Relaxed point defects in ZrSe3 (P21/m)

Each is one defect in a periodic cell, named by the atoms that it adds and removes. Nearby atoms may have rearranged, and its site needn't be the most stable one. Unless it was free, the lattice is the bulk crystal's, which may come from another functional.

One Zr vacancy (Se36Zr11, charge +2), loosely relaxed in r2SCAN+rVV10:
47
Lattice="4.1934 0 9.4093 10.8755 0 -0.0054 0 11.2872 0" pbc="T T T"
Se 1.781 9.975 1.117
Se 1.723 2.721 1.54
Se 7.278 2.865 1.486
Se 1.848 6.437 1.463
Se 7.296 6.585 1.485
Se 7.264 10.373 1.476
Se 4.914 2.875 1.609
Se 10.377 6.494 1.625
Se 4.931 6.63 1.628
Se 10.49 10.291 1.647
Se 4.91 10.397 1.647
Se 10.408 2.466 2.059
Zr 6.142 0.993 3.186
Zr 11.584 4.613 3.249
Zr 6.161 4.726 3.193
Zr 11.633 8.436 3.182
Zr 6.177 8.498 3.18
Se 8.875 1.059 4.126
Se 3.399 0.951 4.154
Se 3.429 4.701 4.194
Se 8.882 4.742 4.207
Se 3.46 8.465 4.173
Se 8.915 8.488 4.158
Se 6.175 2.851 5.19
Se 6.192 6.616 5.206
Se 11.652 10.273 5.209
Se 6.24 10.395 5.161
Se 11.627 6.578 5.253
Se 11.622 2.986 5.399
Zr 8.961 10.419 6.123
Zr 3.426 2.793 6.182
Zr 8.92 2.867 6.219
Zr 3.484 6.559 6.188
Zr 8.885 6.625 6.198
Zr 3.46 10.394 6.159
Se 4.714 4.69 7.742
Se 4.767 8.481 7.692
Se 10.182 8.513 7.703
Se 4.69 0.953 7.771
Se 7.759 0.976 7.83
Se 10.131 0.96 7.772
Se 10.115 4.767 7.794
Se 13.195 0.952 7.891
Se 7.753 4.743 7.915
Se 7.831 8.563 7.921
Se 13.242 4.71 7.951
Se 13.305 8.523 7.953

One Zr vacancy (Se36Zr11, charge -2, atomic moments summing to 1.3 μB), loosely relaxed in r2SCAN+rVV10:
47
Lattice="4.1934 0 9.4093 10.8755 0 -0.0054 0 11.2872 0" pbc="T T T"
Se 1.916 10.087 1.333
Se 1.827 2.801 1.543
Se 10.426 2.934 1.511
Se 4.965 2.842 1.615
Se 7.333 2.803 1.577
Se 1.912 6.479 1.61
Se 4.985 6.608 1.592
Se 7.359 6.562 1.571
Se 10.444 6.645 1.606
Se 7.371 10.325 1.576
Se 4.967 10.376 1.623
Se 10.61 10.585 1.864
Zr 6.173 4.7 3.231
Zr 6.185 8.486 3.214
Zr 11.648 8.516 3.245
Zr 6.162 0.934 3.267
Zr 11.6 4.611 3.288
Se 3.479 0.937 4.163
Se 8.827 0.946 4.179
Se 3.461 4.696 4.201
Se 8.877 4.71 4.194
Se 3.469 8.464 4.184
Se 8.889 8.462 4.189
Se 6.172 2.849 5.226
Se 11.605 2.787 5.192
Se 6.176 6.592 5.206
Se 11.61 6.582 5.202
Se 6.175 10.32 5.228
Se 11.622 10.333 5.208
Zr 3.419 2.782 6.15
Zr 8.919 2.811 6.148
Zr 3.426 10.373 6.142
Zr 8.906 10.38 6.134
Zr 3.438 6.585 6.17
Zr 8.897 6.592 6.177
Se 4.656 0.929 7.793
Se 10.105 0.939 7.766
Se 13.158 0.935 7.849
Se 7.73 0.955 7.847
Se 4.656 4.698 7.751
Se 10.103 4.7 7.768
Se 13.163 4.7 7.829
Se 4.652 8.45 7.762
Se 10.108 8.487 7.755
Se 13.16 8.486 7.828
Se 7.731 4.713 7.852
Se 7.738 8.479 7.85

One Zr vacancy (Se36Zr11, charge -4), relaxed in r2SCAN+rVV10:
47
Lattice="4.1934 0 9.4093 10.8755 0 -0.0054 0 11.2872 0" pbc="T T T"
Se 10.373 3.167 1.319
Se 1.92 10.024 1.274
Se 7.45 2.765 1.632
Se 4.936 2.862 1.598
Se 1.899 6.433 1.632
Se 7.371 6.544 1.56
Se 4.99 6.619 1.585
Se 10.438 6.758 1.632
Se 7.446 10.303 1.576
Se 4.918 10.384 1.642
Se 1.737 2.567 1.78
Se 10.581 10.642 1.832
Zr 6.179 0.935 3.234
Zr 11.576 4.575 3.236
Zr 6.182 4.665 3.196
Zr 6.194 8.505 3.193
Zr 11.655 8.607 3.228
Se 3.516 0.925 4.209
Se 8.827 0.938 4.221
Se 3.465 4.686 4.184
Se 8.874 4.699 4.198
Se 3.478 8.477 4.184
Se 8.89 8.472 4.204
Se 6.181 2.847 5.226
Se 11.594 2.802 5.226
Se 6.179 6.585 5.175
Se 11.612 6.591 5.159
Se 6.179 10.321 5.227
Se 11.63 10.352 5.25
Zr 3.435 2.792 6.141
Zr 3.441 6.586 6.146
Zr 8.909 2.801 6.16
Zr 8.902 6.589 6.166
Zr 3.438 10.364 6.166
Zr 8.905 10.372 6.158
Se 10.108 4.693 7.746
Se 4.672 0.944 7.802
Se 10.106 0.941 7.777
Se 4.657 4.709 7.755
Se 13.16 4.703 7.779
Se 4.645 8.431 7.812
Se 7.701 8.445 7.813
Se 10.082 8.482 7.787
Se 13.143 8.47 7.777
Se 7.731 0.941 7.892
Se 13.176 0.942 7.853
Se 7.729 4.711 7.867

One Zr vacancy (Se36Zr11, charge +1, atomic moments summing to 0.6 μB), relaxed in r2SCAN+rVV10:
47
Lattice="4.1934 0 9.4093 10.8755 0 -0.0054 0 11.2872 0" pbc="T T T"
Se 1.887 10.042 1.255
Se 7.266 2.863 1.483
Se 1.873 6.448 1.495
Se 7.317 6.587 1.512
Se 7.329 10.366 1.515
Se 1.712 2.726 1.561
Se 4.902 2.864 1.618
Se 10.395 6.492 1.606
Se 4.948 6.626 1.61
Se 10.542 10.307 1.65
Se 4.962 10.393 1.607
Se 10.376 2.524 2.019
Zr 6.144 0.991 3.191
Zr 11.587 4.624 3.25
Zr 6.152 4.725 3.201
Zr 11.65 8.426 3.177
Zr 6.187 8.501 3.184
Se 8.874 1.061 4.131
Se 3.404 0.953 4.159
Se 3.431 4.696 4.201
Se 8.875 4.742 4.206
Se 3.465 8.469 4.173
Se 8.917 8.488 4.157
Se 6.169 2.842 5.188
Se 6.186 6.613 5.191
Se 11.62 6.568 5.233
Se 11.65 10.28 5.218
Se 6.234 10.389 5.162
Se 11.615 2.939 5.388
Zr 8.95 10.415 6.112
Zr 3.441 2.794 6.193
Zr 8.898 2.865 6.211
Zr 3.472 6.586 6.184
Zr 8.888 6.626 6.184
Zr 3.458 10.379 6.152
Se 4.732 8.469 7.696
Se 10.165 8.519 7.709
Se 4.682 0.937 7.786
Se 7.744 0.972 7.827
Se 10.115 0.96 7.781
Se 4.697 4.699 7.76
Se 10.103 4.764 7.805
Se 13.187 0.935 7.88
Se 7.737 4.748 7.896
Se 13.215 4.699 7.922
Se 13.25 8.5 7.9
Se 7.802 8.555 7.868

One Zr vacancy (Se36Zr11, charge -1, atomic moments summing to 0.7 μB), loosely relaxed in r2SCAN+rVV10:
47
Lattice="4.1934 0 9.4093 10.8755 0 -0.0054 0 11.2872 0" pbc="T T T"
Se 1.915 10.115 1.406
Se 1.855 2.986 1.463
Se 1.887 6.568 1.508
Se 7.343 6.565 1.548
Se 4.969 2.829 1.622
Se 7.334 2.812 1.562
Se 10.446 2.932 1.578
Se 4.976 6.598 1.619
Se 10.43 6.594 1.604
Se 7.362 10.324 1.57
Se 10.52 10.316 1.647
Se 4.992 10.367 1.621
Zr 6.179 4.693 3.219
Zr 6.188 8.476 3.218
Zr 6.175 0.941 3.264
Zr 11.616 4.64 3.291
Zr 11.641 8.506 3.27
Se 3.486 0.921 4.187
Se 8.839 0.956 4.204
Se 3.454 4.69 4.194
Se 8.89 4.705 4.202
Se 3.465 8.463 4.195
Se 8.901 8.477 4.197
Se 6.169 2.844 5.214
Se 11.605 2.775 5.208
Se 6.178 6.584 5.19
Se 11.616 6.585 5.218
Se 6.183 10.325 5.214
Se 11.626 10.377 5.215
Zr 3.424 2.789 6.159
Zr 8.904 2.815 6.173
Zr 3.44 6.578 6.179
Zr 8.899 6.595 6.182
Zr 3.436 10.359 6.169
Zr 8.905 10.381 6.156
Se 4.664 0.933 7.779
Se 10.09 0.943 7.788
Se 7.72 0.955 7.849
Se 4.647 4.69 7.765
Se 7.725 4.72 7.838
Se 10.094 4.702 7.792
Se 13.157 4.684 7.834
Se 4.663 8.458 7.774
Se 10.112 8.484 7.77
Se 13.17 8.483 7.844
Se 13.172 0.942 7.853
Se 7.746 8.49 7.852

One Zr vacancy (Se36Zr11, charge -3, atomic moments summing to 0.6 μB), relaxed in r2SCAN+rVV10:
47
Lattice="4.1934 0 9.4093 10.8755 0 -0.0054 0 11.2872 0" pbc="T T T"
Se 10.34 3.178 1.335
Se 1.973 9.991 1.285
Se 4.935 2.845 1.617
Se 7.396 2.782 1.616
Se 1.897 6.399 1.604
Se 4.986 6.622 1.587
Se 7.365 6.551 1.557
Se 10.443 6.757 1.625
Se 7.419 10.322 1.591
Se 4.97 10.373 1.617
Se 1.644 2.514 1.844
Se 10.691 10.656 1.859
Zr 6.178 0.937 3.243
Zr 6.168 4.682 3.203
Zr 6.2 8.492 3.207
Zr 11.682 8.57 3.242
Zr 11.553 4.596 3.252
Se 3.502 0.918 4.182
Se 8.843 0.951 4.191
Se 3.45 4.684 4.18
Se 8.865 4.71 4.195
Se 3.486 8.469 4.184
Se 8.903 8.474 4.193
Se 6.173 2.846 5.218
Se 11.583 2.804 5.23
Se 6.178 6.588 5.19
Se 11.61 6.587 5.175
Se 6.185 10.325 5.225
Se 11.64 10.36 5.231
Zr 3.426 2.785 6.131
Zr 8.917 10.384 6.141
Zr 8.916 2.815 6.158
Zr 3.44 6.578 6.15
Zr 8.897 6.596 6.168
Zr 3.434 10.365 6.161
Se 4.668 0.949 7.791
Se 10.109 0.95 7.772
Se 4.648 4.702 7.751
Se 10.094 4.71 7.772
Se 13.153 4.682 7.779
Se 4.649 8.447 7.784
Se 7.722 8.467 7.826
Se 10.096 8.492 7.77
Se 13.154 8.455 7.799
Se 7.735 0.95 7.868
Se 13.173 0.932 7.852
Se 7.719 4.719 7.853

One Se vacancy (Se35Zr12, charge +2), loosely relaxed in r2SCAN+rVV10:
47
Lattice="4.1934 0 9.4093 10.8755 0 -0.0054 0 11.2872 0" pbc="T T T"
Se 7.338 2.852 1.506
Se 7.355 10.3 1.522
Se 1.896 2.768 1.588
Se 10.392 2.87 1.57
Se 1.906 6.579 1.561
Se 4.974 6.592 1.6
Se 7.35 6.579 1.561
Se 10.406 6.593 1.621
Se 10.41 10.315 1.552
Se 1.913 10.393 1.605
Se 4.981 10.403 1.643
Se 4.964 2.776 1.661
Zr 6.36 0.942 3.169
Zr 11.437 0.943 3.165
Zr 6.176 4.714 3.209
Zr 11.612 4.71 3.212
Zr 6.18 8.457 3.211
Zr 11.617 8.462 3.212
Se 8.897 0.941 4.185
Se 3.452 4.662 4.199
Se 8.889 4.685 4.205
Se 3.456 8.507 4.193
Se 8.892 8.484 4.205
Se 6.082 2.768 5.174
Se 11.715 2.762 5.169
Se 6.164 6.585 5.21
Se 11.622 6.585 5.204
Se 6.079 10.404 5.173
Se 11.711 10.408 5.172
Zr 8.887 2.825 6.196
Zr 3.451 6.589 6.17
Zr 8.886 6.584 6.185
Zr 8.881 10.347 6.195
Zr 3.453 2.938 6.297
Zr 3.445 10.226 6.293
Se 4.657 0.926 7.735
Se 10.093 0.936 7.78
Se 7.724 0.951 7.843
Se 13.155 0.951 7.801
Se 4.664 4.742 7.835
Se 7.725 4.7 7.85
Se 10.093 4.693 7.792
Se 4.67 8.418 7.829
Se 10.103 8.473 7.776
Se 13.156 4.752 7.881
Se 13.163 8.436 7.895
Se 7.735 8.484 7.863

One Se vacancy (Se35Zr12, charge -2), loosely relaxed in r2SCAN+rVV10:
47
Lattice="4.1934 0 9.4093 10.8755 0 -0.0054 0 11.2872 0" pbc="T T T"
Se 1.895 6.597 1.539
Se 1.947 2.745 1.63
Se 7.502 2.878 1.552
Se 10.25 2.88 1.569
Se 4.983 6.577 1.577
Se 7.355 6.581 1.551
Se 10.398 6.579 1.594
Se 7.561 10.296 1.594
Se 10.209 10.292 1.579
Se 4.912 2.705 1.736
Se 4.897 10.453 1.738
Se 2.011 10.469 1.751
Zr 6.341 0.931 3.118
Zr 11.416 0.938 3.087
Zr 6.182 4.662 3.189
Zr 11.603 4.664 3.177
Zr 6.191 8.513 3.165
Zr 11.588 8.519 3.171
Se 3.452 4.67 4.189
Se 8.894 4.69 4.229
Se 3.451 8.492 4.22
Se 8.884 0.962 4.258
Se 8.892 8.457 4.25
Se 11.701 2.744 5.136
Se 11.627 6.595 5.145
Se 6.111 2.757 5.158
Se 6.165 6.601 5.151
Se 6.114 10.387 5.185
Se 11.66 10.406 5.169
Zr 3.461 6.527 6.206
Zr 8.893 6.543 6.245
Zr 3.45 10.264 6.244
Zr 8.888 10.363 6.207
Zr 3.462 2.944 6.311
Zr 8.886 2.877 6.271
Se 4.668 0.927 7.746
Se 4.821 4.72 7.744
Se 10.238 4.701 7.741
Se 10.105 0.94 7.821
Se 13.149 0.938 7.797
Se 7.543 4.72 7.753
Se 12.995 4.702 7.752
Se 4.691 8.447 7.796
Se 10.123 8.478 7.79
Se 7.719 0.949 7.894
Se 13.16 8.446 7.863
Se 7.727 8.487 7.884

One Se vacancy (Se35Zr12, charge +1, atomic moments summing to 0.5 μB), loosely relaxed in r2SCAN+rVV10:
47
Lattice="4.1934 0 9.4093 10.8755 0 -0.0054 0 11.2872 0" pbc="T T T"
Se 7.345 2.846 1.54
Se 1.902 6.577 1.546
Se 7.351 10.315 1.542
Se 1.914 2.781 1.616
Se 10.407 2.856 1.581
Se 4.978 6.591 1.593
Se 7.352 6.578 1.556
Se 10.404 6.591 1.602
Se 10.414 10.325 1.576
Se 1.919 10.382 1.623
Se 4.966 2.785 1.669
Se 4.972 10.394 1.659
Zr 6.296 0.942 3.214
Zr 11.512 0.943 3.212
Zr 6.177 4.717 3.217
Zr 11.61 4.716 3.215
Zr 6.18 8.457 3.215
Zr 11.612 8.454 3.216
Se 8.898 0.94 4.194
Se 3.451 4.667 4.183
Se 8.888 4.69 4.207
Se 3.454 8.5 4.194
Se 8.891 8.479 4.201
Se 6.117 2.785 5.182
Se 11.667 2.79 5.186
Se 6.169 6.587 5.212
Se 11.618 6.587 5.212
Se 6.118 10.386 5.183
Se 11.668 10.385 5.186
Zr 8.885 2.817 6.198
Zr 3.447 2.853 6.216
Zr 3.451 6.573 6.165
Zr 8.887 6.589 6.182
Zr 3.446 10.33 6.215
Zr 8.882 10.349 6.196
Se 4.659 0.941 7.759
Se 10.096 0.933 7.795
Se 13.156 0.954 7.832
Se 4.658 4.697 7.798
Se 7.717 4.706 7.841
Se 10.092 4.694 7.79
Se 13.152 4.706 7.84
Se 4.668 8.46 7.775
Se 10.105 8.468 7.783
Se 13.164 8.468 7.834
Se 7.721 0.949 7.857
Se 7.73 8.481 7.861

One Se vacancy (Se35Zr12, charge -1, atomic moments summing to 0.7 μB), loosely relaxed in r2SCAN+rVV10:
47
Lattice="4.1934 0 9.4093 10.8755 0 -0.0054 0 11.2872 0" pbc="T T T"
Se 7.428 2.878 1.543
Se 10.356 2.873 1.549
Se 1.895 6.584 1.541
Se 1.936 2.747 1.645
Se 4.981 6.593 1.585
Se 7.355 6.581 1.552
Se 10.397 6.583 1.604
Se 7.513 10.297 1.586
Se 10.279 10.297 1.579
Se 4.977 2.753 1.652
Se 1.986 10.438 1.711
Se 4.917 10.451 1.72
Zr 6.315 0.921 3.15
Zr 11.47 0.925 3.146
Zr 6.179 4.694 3.203
Zr 11.605 4.688 3.201
Zr 6.19 8.506 3.177
Zr 11.598 8.502 3.182
Se 8.891 0.953 4.229
Se 3.451 4.673 4.186
Se 8.889 4.688 4.218
Se 3.452 8.483 4.209
Se 8.894 8.465 4.24
Se 6.103 2.766 5.158
Se 11.679 2.762 5.159
Se 6.169 6.603 5.174
Se 11.619 6.594 5.173
Se 6.116 10.388 5.187
Se 11.666 10.394 5.181
Zr 8.883 2.852 6.243
Zr 3.457 6.546 6.198
Zr 8.888 6.556 6.226
Zr 3.447 10.27 6.233
Zr 8.885 10.36 6.206
Zr 3.448 2.916 6.278
Se 4.662 0.93 7.734
Se 10.098 0.939 7.814
Se 13.142 0.933 7.795
Se 4.769 4.716 7.763
Se 7.594 4.708 7.785
Se 10.175 4.696 7.773
Se 13.044 4.699 7.78
Se 4.677 8.454 7.8
Se 10.107 8.477 7.797
Se 7.706 0.949 7.873
Se 13.158 8.448 7.859
Se 7.723 8.481 7.876

One interstitial Zr atom (Se36Zr13, charge +2), loosely relaxed in r2SCAN+rVV10:
49
Lattice="4.1934 0 9.4093 10.8755 0 -0.0054 0 11.2872 0" pbc="T T T"
Zr 3.43 8.47 1.33
Se 1.844 6.418 1.478
Se 5.004 6.416 1.521
Se 1.858 10.521 1.473
Se 5.021 10.514 1.519
Se 1.875 2.825 1.619
Se 7.349 2.817 1.587
Se 10.376 2.826 1.617
Se 4.977 2.821 1.659
Se 7.421 6.601 1.66
Se 10.305 6.615 1.675
Se 7.434 10.315 1.658
Se 10.315 10.321 1.678
Zr 6.231 8.468 3.25
Zr 11.521 8.464 3.249
Zr 6.198 0.973 3.272
Zr 11.564 0.973 3.262
Zr 6.192 4.669 3.276
Zr 11.56 4.674 3.262
Se 3.432 8.465 4.111
Se 3.432 0.94 4.211
Se 8.88 0.959 4.233
Se 3.427 4.705 4.21
Se 8.874 4.677 4.235
Se 8.851 8.461 4.299
Se 11.58 2.83 5.246
Se 6.14 6.587 5.226
Se 11.593 6.591 5.219
Se 6.142 10.343 5.227
Se 11.599 10.349 5.212
Se 6.159 2.817 5.256
Zr 3.422 2.822 6.207
Zr 8.869 2.819 6.237
Zr 8.859 6.524 6.2
Zr 3.417 6.56 6.201
Zr 3.422 10.368 6.2
Zr 8.861 10.406 6.197
Se 4.626 0.934 7.811
Se 10.072 0.941 7.838
Se 4.625 4.708 7.806
Se 10.068 4.696 7.836
Se 4.628 8.458 7.753
Se 10.044 8.464 7.773
Se 7.693 0.949 7.882
Se 13.129 0.937 7.851
Se 7.689 4.692 7.879
Se 13.129 4.714 7.857
Se 7.642 8.467 7.918
Se 13.134 8.474 7.862

One interstitial Zr atom (Se36Zr13, charge +4), loosely relaxed in r2SCAN+rVV10:
49
Lattice="4.1934 0 9.4093 10.8755 0 -0.0054 0 11.2872 0" pbc="T T T"
Zr 3.614 8.441 0.703
Se 1.898 6.446 1.331
Se 1.914 10.448 1.353
Se 7.399 6.589 1.52
Se 7.39 10.301 1.514
Se 1.98 2.813 1.579
Se 5.051 2.821 1.593
Se 7.426 2.803 1.556
Se 10.485 2.841 1.579
Se 5.022 6.442 1.632
Se 5.015 10.481 1.607
Se 10.441 6.667 1.723
Se 10.445 10.309 1.712
Zr 6.25 1.019 3.261
Zr 11.674 1.013 3.252
Zr 6.259 4.612 3.263
Zr 11.673 4.646 3.251
Zr 6.26 8.461 3.277
Zr 11.678 8.481 3.329
Se 8.944 0.984 4.148
Se 3.508 8.458 4.13
Se 3.495 0.95 4.181
Se 3.497 4.69 4.182
Se 8.95 4.663 4.157
Se 8.944 8.467 4.238
Se 11.645 2.829 5.236
Se 6.213 6.542 5.18
Se 11.645 6.571 5.226
Se 6.204 10.378 5.174
Se 11.644 10.38 5.222
Se 6.229 2.814 5.251
Zr 8.922 6.459 6.12
Zr 8.922 10.481 6.106
Zr 3.481 2.817 6.202
Zr 8.933 2.819 6.2
Zr 3.467 6.546 6.186
Zr 3.466 10.376 6.176
Se 7.489 8.501 7.492
Se 13.086 8.479 7.711
Se 4.696 0.927 7.785
Se 10.144 0.945 7.785
Se 4.699 4.684 7.788
Se 10.141 4.676 7.789
Se 13.202 0.942 7.859
Se 7.763 0.951 7.85
Se 7.759 4.719 7.85
Se 13.203 4.715 7.862
Se 4.566 8.446 7.867
Se 9.855 8.447 7.998

One interstitial Zr atom (Se36Zr13, charge -2), loosely relaxed in r2SCAN+rVV10:
49
Lattice="4.1934 0 9.4093 10.8755 0 -0.0054 0 11.2872 0" pbc="T T T"
Zr 5.692 8.458 0.306
Se 1.871 2.823 1.51
Se 7.311 2.823 1.53
Se 4.931 2.814 1.581
Se 10.364 2.818 1.569
Se 1.915 6.576 1.569
Se 10.294 6.576 1.62
Se 7.414 6.754 1.607
Se 7.418 10.182 1.614
Se 10.288 10.349 1.621
Se 1.909 10.351 1.561
Se 4.557 6.611 1.822
Se 4.56 10.307 1.813
Zr 11.582 0.909 3.142
Zr 11.582 4.732 3.146
Zr 11.567 8.466 3.128
Zr 6.13 0.876 3.154
Zr 6.132 4.767 3.156
Zr 6.13 8.467 3.377
Se 8.858 0.9 4.198
Se 3.432 0.951 4.219
Se 3.433 4.69 4.219
Se 8.856 4.739 4.2
Se 3.406 8.465 4.284
Se 8.883 8.46 4.255
Se 6.162 2.82 5.132
Se 11.634 6.539 5.134
Se 11.629 10.396 5.136
Se 11.585 2.821 5.154
Se 6.178 6.525 5.251
Se 6.175 10.402 5.251
Zr 8.873 2.818 6.131
Zr 3.439 2.823 6.174
Zr 3.475 6.594 6.23
Zr 8.914 6.618 6.238
Zr 3.475 10.331 6.228
Zr 8.91 10.308 6.234
Se 10.634 8.466 7.285
Se 13.154 0.946 7.843
Se 4.656 0.965 7.813
Se 7.72 0.956 7.847
Se 10.095 0.95 7.796
Se 4.662 4.678 7.813
Se 7.727 4.683 7.849
Se 10.102 4.692 7.793
Se 4.769 8.462 7.784
Se 13.159 4.7 7.855
Se 13.249 8.467 7.862
Se 7.696 8.459 7.953

One interstitial Zr atom (Se36Zr13, charge -4), loosely relaxed in r2SCAN+rVV10:
49
Lattice="4.1934 0 9.4093 10.8755 0 -0.0054 0 11.2872 0" pbc="T T T"
Zr 0.223 8.467 0.34
Se 7.358 2.822 1.544
Se 1.925 2.82 1.593
Se 4.966 2.819 1.558
Se 10.428 2.826 1.572
Se 7.387 6.588 1.585
Se 1.978 6.741 1.57
Se 1.988 10.216 1.578
Se 4.862 10.342 1.642
Se 7.371 10.35 1.575
Se 4.863 6.58 1.654
Se 10.009 6.58 1.813
Se 10.014 10.339 1.811
Zr 6.149 8.466 3.147
Zr 11.593 0.833 3.172
Zr 6.168 0.905 3.158
Zr 6.174 4.739 3.158
Zr 11.608 4.811 3.174
Zr 11.577 8.47 3.327
Se 3.465 0.905 4.219
Se 8.892 0.947 4.232
Se 3.457 4.744 4.227
Se 8.896 4.679 4.24
Se 3.461 8.477 4.286
Se 8.871 8.467 4.299
Se 11.628 2.825 5.111
Se 6.174 2.826 5.155
Se 6.223 6.538 5.152
Se 6.221 10.393 5.151
Se 11.64 6.537 5.258
Se 11.648 10.406 5.255
Zr 3.469 2.809 6.18
Zr 8.908 2.803 6.219
Zr 8.934 6.582 6.245
Zr 3.507 6.619 6.269
Zr 3.515 10.34 6.293
Zr 8.945 10.353 6.259
Se 5.232 8.47 7.317
Se 7.663 0.929 7.833
Se 4.763 0.97 7.795
Se 10.18 0.976 7.8
Se 13.114 0.958 7.803
Se 4.726 4.697 7.808
Se 7.689 4.682 7.842
Se 10.148 4.689 7.806
Se 13.153 4.681 7.83
Se 10.228 8.46 7.793
Se 7.825 8.462 7.857
Se 13.158 8.466 7.976

One interstitial Zr atom (Se36Zr13, charge +3, atomic moments summing to 0.7 μB), loosely relaxed in r2SCAN+rVV10:
49
Lattice="4.1934 0 9.4093 10.8755 0 -0.0054 0 11.2872 0" pbc="T T T"
Zr 3.498 8.463 1.206
Se 1.883 6.399 1.419
Se 1.888 10.524 1.413
Se 7.401 2.816 1.546
Se 5.079 6.394 1.457
Se 5.081 10.531 1.464
Se 1.932 2.819 1.564
Se 5.028 2.82 1.616
Se 10.433 2.827 1.575
Se 7.45 6.604 1.617
Se 10.395 6.622 1.64
Se 7.454 10.304 1.606
Se 10.395 10.324 1.646
Zr 6.25 0.994 3.248
Zr 11.626 0.999 3.238
Zr 11.621 4.644 3.238
Zr 6.266 8.464 3.249
Zr 6.244 4.645 3.253
Zr 11.59 8.468 3.258
Se 3.487 8.461 4.06
Se 3.487 0.945 4.166
Se 8.934 0.963 4.18
Se 3.482 4.696 4.162
Se 8.932 4.672 4.186
Se 8.908 8.462 4.231
Se 6.216 2.815 5.234
Se 11.635 2.827 5.229
Se 6.198 6.576 5.191
Se 11.644 6.581 5.183
Se 6.202 10.348 5.19
Se 11.648 10.359 5.18
Zr 8.917 6.512 6.149
Zr 8.917 10.419 6.148
Zr 3.477 2.822 6.174
Zr 8.924 2.816 6.199
Zr 3.47 6.543 6.159
Zr 3.476 10.377 6.159
Se 4.676 8.452 7.705
Se 10.087 8.461 7.732
Se 4.685 0.932 7.772
Se 7.751 0.949 7.844
Se 10.131 0.933 7.79
Se 13.19 0.944 7.828
Se 4.683 4.699 7.774
Se 7.745 4.702 7.834
Se 10.124 4.692 7.792
Se 13.188 4.713 7.833
Se 7.674 8.476 7.85
Se 13.182 8.474 7.804

One interstitial Zr atom (Se36Zr13, charge +1, atomic moments summing to 0.7 μB), loosely relaxed in r2SCAN+rVV10:
49
Lattice="4.1934 0 9.4093 10.8755 0 -0.0054 0 11.2872 0" pbc="T T T"
Zr 3.439 8.47 1.313
Se 1.843 6.466 1.532
Se 1.857 10.474 1.528
Se 1.862 2.825 1.605
Se 7.354 2.818 1.574
Se 10.366 2.824 1.604
Se 5.004 6.452 1.574
Se 5.019 10.475 1.574
Se 4.984 2.821 1.652
Se 7.544 6.579 1.683
Se 10.174 6.586 1.691
Se 7.557 10.342 1.69
Se 10.185 10.348 1.686
Zr 11.544 0.954 3.242
Zr 11.543 4.694 3.241
Zr 6.285 8.467 3.191
Zr 11.456 8.466 3.177
Zr 6.213 0.958 3.259
Zr 6.21 4.685 3.261
Se 3.433 8.465 4.118
Se 3.43 0.941 4.199
Se 3.428 4.702 4.2
Se 8.881 0.975 4.253
Se 8.875 4.661 4.252
Se 8.853 8.46 4.318
Se 11.581 2.83 5.234
Se 6.15 6.594 5.217
Se 11.586 6.602 5.204
Se 6.152 10.337 5.219
Se 11.589 10.337 5.198
Se 6.161 2.818 5.25
Zr 3.425 2.821 6.195
Zr 8.862 6.514 6.201
Zr 3.418 6.563 6.181
Zr 3.424 10.367 6.18
Zr 8.866 10.413 6.2
Zr 8.872 2.823 6.257
Se 4.626 0.931 7.808
Se 13.131 0.937 7.843
Se 4.624 4.711 7.803
Se 13.129 4.713 7.845
Se 4.623 8.459 7.75
Se 10.045 8.46 7.775
Se 13.131 8.474 7.843
Se 7.696 0.947 7.898
Se 10.077 0.938 7.853
Se 7.69 4.696 7.9
Se 10.071 4.7 7.857
Se 7.642 8.467 7.909

One interstitial Zr atom (Se36Zr13, charge -1, atomic moments summing to 0.7 μB), loosely relaxed in r2SCAN+rVV10:
49
Lattice="4.1934 0 9.4093 10.8755 0 -0.0054 0 11.2872 0" pbc="T T T"
Zr 5.683 8.467 0.258
Se 1.869 2.823 1.505
Se 7.313 2.826 1.549
Se 4.935 2.817 1.606
Se 10.363 2.817 1.565
Se 1.914 6.583 1.556
Se 10.295 6.588 1.612
Se 7.387 6.729 1.604
Se 7.39 10.197 1.602
Se 1.916 10.344 1.556
Se 10.291 10.333 1.618
Se 4.603 6.582 1.766
Se 4.598 10.345 1.772
Zr 11.582 0.921 3.143
Zr 11.58 4.717 3.147
Zr 6.14 0.914 3.198
Zr 6.139 4.727 3.206
Zr 11.566 8.466 3.153
Zr 6.115 8.467 3.372
Se 8.857 0.907 4.197
Se 3.436 0.953 4.219
Se 3.437 4.688 4.218
Se 8.855 4.733 4.201
Se 3.407 8.465 4.269
Se 8.873 8.46 4.252
Se 11.634 6.527 5.131
Se 11.628 10.405 5.133
Se 6.164 2.819 5.174
Se 11.587 2.82 5.156
Se 6.174 6.534 5.252
Se 6.173 10.396 5.25
Zr 8.88 2.816 6.144
Zr 3.434 2.821 6.185
Zr 3.474 6.595 6.228
Zr 8.911 6.614 6.237
Zr 3.472 10.333 6.225
Zr 8.906 10.312 6.233
Se 10.642 8.464 7.255
Se 10.095 0.942 7.803
Se 13.15 0.941 7.845
Se 4.649 0.956 7.819
Se 4.655 4.683 7.814
Se 10.101 4.697 7.8
Se 4.765 8.465 7.781
Se 7.72 0.957 7.85
Se 7.727 4.685 7.85
Se 13.154 4.706 7.85
Se 13.254 8.468 7.867
Se 7.695 8.464 7.962
